Relaxed point defects in Hf3Ti3C2N3 (Cm)

Each is one defect in a periodic cell, named by the atoms that it adds and removes. Nearby atoms may have rearranged, and its site needn't be the most stable one. Unless it was free, the lattice is the bulk crystal's, which may come from another functional.

Cu in place of one Hf atom (C12CuHf17N18Ti18), relaxed in r2SCAN:
66
Lattice="0 9.4017 0 -8.1746 -4.7009 0.0182 -3.648 0 10.245" pbc="T T T"
C -2.733 -1.554 0.025
C -8.159 1.555 0.038
C -2.707 1.567 0.023
C -5.442 3.153 0.028
Cu -7.399 -3.386 0.685
Hf -4.562 -1.623 1.358
Hf -1.846 0.023 1.449
Hf -4.503 1.628 1.369
Hf -1.737 3.047 1.374
Hf -7.227 3.112 1.372
Hf -1.783 6.327 1.352
Hf -7.306 -0.057 1.458
Hf -4.654 4.729 1.457
N -9.056 -0.013 2.71
N -3.609 0.004 2.708
N -6.366 1.582 2.707
N -9.075 3.141 2.702
N -3.636 3.137 2.695
N -3.661 6.287 2.689
N -9.154 -3.13 2.782
N -6.326 -1.483 2.794
N -6.299 4.654 2.788
Ti -7.992 4.725 3.845
Ti -2.564 4.7 3.848
Ti -8.247 -1.719 3.879
Ti -5.278 0.018 3.877
Ti -8.251 1.704 3.898
Ti -2.814 1.71 3.914
Ti -5.527 2.996 3.917
Ti -5.565 6.433 3.859
Ti -2.817 7.715 3.882
C -4.539 -1.553 5.138
C -9.987 -1.548 5.149
C -9.991 1.57 5.141
C -7.268 3.147 5.143
C -7.261 6.27 5.133
C -4.538 1.571 5.16
Hf -9.053 -3.072 6.487
Hf -6.327 -1.611 6.481
Hf -6.336 1.618 6.487
Hf -9.057 3.094 6.482
Hf -3.607 3.105 6.482
Hf -3.609 6.324 6.467
Hf -9.137 0.011 6.557
Hf -3.686 0.01 6.562
Hf -6.417 4.706 6.551
N -10.91 -3.118 7.834
N -8.185 -1.57 7.827
N -10.881 0.011 7.847
N -5.435 0.002 7.832
N -8.192 1.588 7.83
N -10.915 3.121 7.832
N -5.468 3.137 7.824
N -8.153 4.707 7.827
N -5.461 6.29 7.82
Ti -10.081 -1.7 9.034
Ti -7.122 0 8.991
Ti -10.082 1.698 9.033
Ti -4.642 1.714 9.009
Ti -7.357 3.008 9.02
Ti -9.826 4.703 8.982
Ti -4.396 4.718 8.972
Ti -7.342 6.402 9.01
Ti -4.626 7.725 9.023
C -9.086 6.26 10.246
C -11.819 -1.555 10.261

Cu in place of one Ti atom (C12CuHf18N18Ti17), relaxed in r2SCAN:
66
Lattice="0 9.4017 0 -8.1746 -4.7009 0.0182 -3.648 0 10.245" pbc="T T T"
C -8.161 -1.567 0.026
C -2.726 -1.551 0.006
C -2.716 1.563 0.009
C -5.444 6.259 0.029
Hf -4.507 1.619 1.35
Hf -7.243 3.069 1.323
Hf -1.774 3.082 1.348
Hf -1.765 6.319 1.309
Hf -7.205 -3.069 1.411
Hf -4.51 -1.645 1.395
Hf -7.328 0.013 1.424
Hf -1.875 -0.001 1.425
Hf -4.603 4.7 1.447
N -6.381 -1.52 2.634
N -6.376 4.619 2.64
N -3.544 6.257 2.625
N -9.079 -3.125 2.711
N -9.059 0.007 2.699
N -3.612 -0.009 2.706
N -6.366 1.579 2.677
N -9.083 3.119 2.687
N -3.644 3.128 2.694
Ti -7.997 4.71 3.843
Ti -2.58 4.724 3.822
Ti -8.243 -1.707 3.906
Ti -5.285 -0.022 3.86
Ti -8.255 1.696 3.877
Ti -2.808 1.707 3.885
Ti -5.543 3.024 3.873
Ti -2.815 7.692 3.863
Cu -5.542 6.386 4.273
C -9.988 -1.558 5.14
C -4.502 -1.511 5.147
C -4.546 1.557 5.125
C -7.265 3.147 5.125
C -1.824 6.262 5.111
C -7.341 -3.149 5.166
Hf -3.618 6.328 6.445
Hf -9.084 -3.085 6.506
Hf -6.344 -1.6 6.473
Hf -6.336 1.623 6.468
Hf -9.06 3.086 6.472
Hf -3.623 3.108 6.46
Hf -6.428 4.711 6.538
Hf -9.151 0.004 6.553
Hf -3.685 0.021 6.567
N -10.92 -3.112 7.838
N -8.193 -1.573 7.82
N -10.89 0.002 7.828
N -5.446 0.003 7.813
N -8.192 1.587 7.812
N -10.916 3.123 7.811
N -5.466 3.121 7.813
N -8.16 4.704 7.829
N -5.471 6.283 7.792
Ti -10.083 -1.701 9.031
Ti -7.127 0.002 8.992
Ti -10.075 1.691 9.003
Ti -4.628 1.698 9.015
Ti -7.354 3.011 9.012
Ti -9.841 4.699 8.998
Ti -4.401 4.702 8.961
Ti -7.359 6.406 9.016
Ti -4.63 7.72 8.994
C -3.64 6.256 10.21
C -9.088 3.141 10.255

Cu in place of one C atom (C11CuHf18N18Ti18), relaxed in r2SCAN:
66
Lattice="0 9.4017 0 -8.1746 -4.7009 0.0182 -3.648 0 10.245" pbc="T T T"
C -8.171 1.57 0.019
C -2.729 1.553 0.013
C -5.45 3.134 0.015
C -2.721 7.836 0.008
Hf -4.537 -1.608 1.333
Hf -1.793 6.288 1.329
Hf -7.199 -3.172 1.445
Hf -1.865 -0.001 1.42
Hf -4.525 1.6 1.35
Hf -7.246 3.101 1.352
Hf -4.582 4.698 1.421
Hf -1.884 3.074 1.457
Hf -7.285 0.074 1.572
N -9.107 -3.144 2.736
N -6.356 -1.574 2.73
N -9.076 0.013 2.749
N -3.613 -0.012 2.708
N -6.368 1.605 2.732
N -9.112 3.112 2.708
N -3.665 3.113 2.722
N -6.325 4.694 2.731
N -3.646 6.29 2.692
Ti -8.257 -1.69 3.894
Ti -5.285 -0.008 3.871
Ti -8.278 1.71 3.911
Ti -2.805 1.682 3.906
Ti -5.527 3.02 3.896
Ti -8.034 4.703 3.877
Ti -2.584 4.707 3.869
Ti -5.524 6.4 3.892
Ti -2.807 7.707 3.873
C -4.539 -1.558 5.125
C -9.998 1.574 5.142
C -4.548 1.564 5.14
C -7.282 3.142 5.138
C -1.829 3.137 5.13
C -7.265 6.258 5.13
Hf -3.602 6.328 6.45
Hf -9.062 -3.099 6.459
Hf -6.341 -1.608 6.471
Hf -9.149 0.007 6.536
Hf -3.691 -0.001 6.529
Hf -6.346 1.617 6.465
Hf -9.062 3.084 6.495
Hf -3.613 3.087 6.502
Hf -6.427 4.694 6.53
N -10.893 -3.142 7.806
N -8.171 -1.589 7.785
N -10.882 0.023 7.803
N -5.458 -0.01 7.792
N -8.195 1.584 7.812
N -10.907 3.122 7.816
N -5.49 3.11 7.789
N -8.165 4.69 7.814
N -5.472 6.306 7.775
Ti -4.49 4.856 8.838
Ti -9.9 -1.704 8.912
Ti -4.719 1.546 8.933
Ti -7.157 -0.007 8.987
Ti -10.088 1.672 9.03
Ti -7.34 3.011 9.027
Ti -9.857 4.704 8.989
Ti -7.34 6.369 9.015
Ti -4.627 7.737 9.017
Cu -3.638 3.198 10.162
C -9.09 6.25 10.254

Cu in place of one N atom (C12CuHf18N17Ti18), relaxed in r2SCAN:
66
Lattice="0 9.4017 0 -8.1746 -4.7009 0.0182 -3.648 0 10.245" pbc="T T T"
Hf -7.277 -3.171 1.292
Hf -4.458 -1.628 1.305
Hf -4.513 1.601 1.345
Hf -1.783 3.084 1.339
Hf -1.787 6.313 1.346
Hf -1.857 -0.001 1.401
Hf -7.358 0.054 1.37
Hf -7.23 3.091 1.359
Hf -4.593 4.696 1.408
N -9.093 0.004 2.698
N -3.571 0.025 2.698
N -6.349 1.594 2.689
N -0.958 1.562 2.689
N -9.091 3.111 2.702
N -3.634 3.112 2.661
N -6.327 4.664 2.699
N -3.607 6.253 2.676
Cu -6.363 -1.542 3.021
Ti -8.447 -1.714 3.949
Ti -5.168 0.169 3.918
Ti -8.242 1.661 3.901
Ti -2.802 1.704 3.875
Ti -5.531 3.033 3.892
Ti -8.017 4.698 3.859
Ti -2.594 4.714 3.851
Ti -2.796 7.708 3.879
Ti -5.358 6.087 3.998
C -4.511 -1.545 5.116
C -9.981 1.565 5.143
C -7.275 3.132 5.136
C -7.289 6.241 5.122
C -4.517 1.616 5.166
C -1.869 3.148 5.156
Hf -6.341 -1.601 6.377
Hf -9.074 -3.082 6.499
Hf -6.338 1.628 6.481
Hf -9.062 3.095 6.467
Hf -3.628 3.124 6.489
Hf -3.613 6.335 6.464
Hf -9.153 0.008 6.569
Hf -3.693 0.013 6.562
Hf -6.432 4.715 6.554
N -10.92 -3.107 7.826
N -8.186 -1.57 7.803
N -10.893 0.019 7.836
N -5.444 0.004 7.807
N -8.194 1.587 7.814
N -10.914 3.133 7.825
N -5.479 3.139 7.822
N -8.167 4.704 7.825
N -5.478 6.301 7.801
Ti -10.079 -1.68 9.043
Ti -7.128 0.004 8.961
Ti -10.077 1.704 9.012
Ti -4.629 1.704 9.007
Ti -7.357 3.007 9.015
Ti -9.844 4.711 8.984
Ti -4.407 4.704 8.966
Ti -7.351 6.407 8.984
Ti -4.643 7.712 8.982
C -6.373 1.559 10.24
C -9.093 3.138 10.247
C -3.65 3.144 10.232
C -9.086 6.261 10.246
C -3.658 6.277 10.226
C -6.355 7.837 10.235
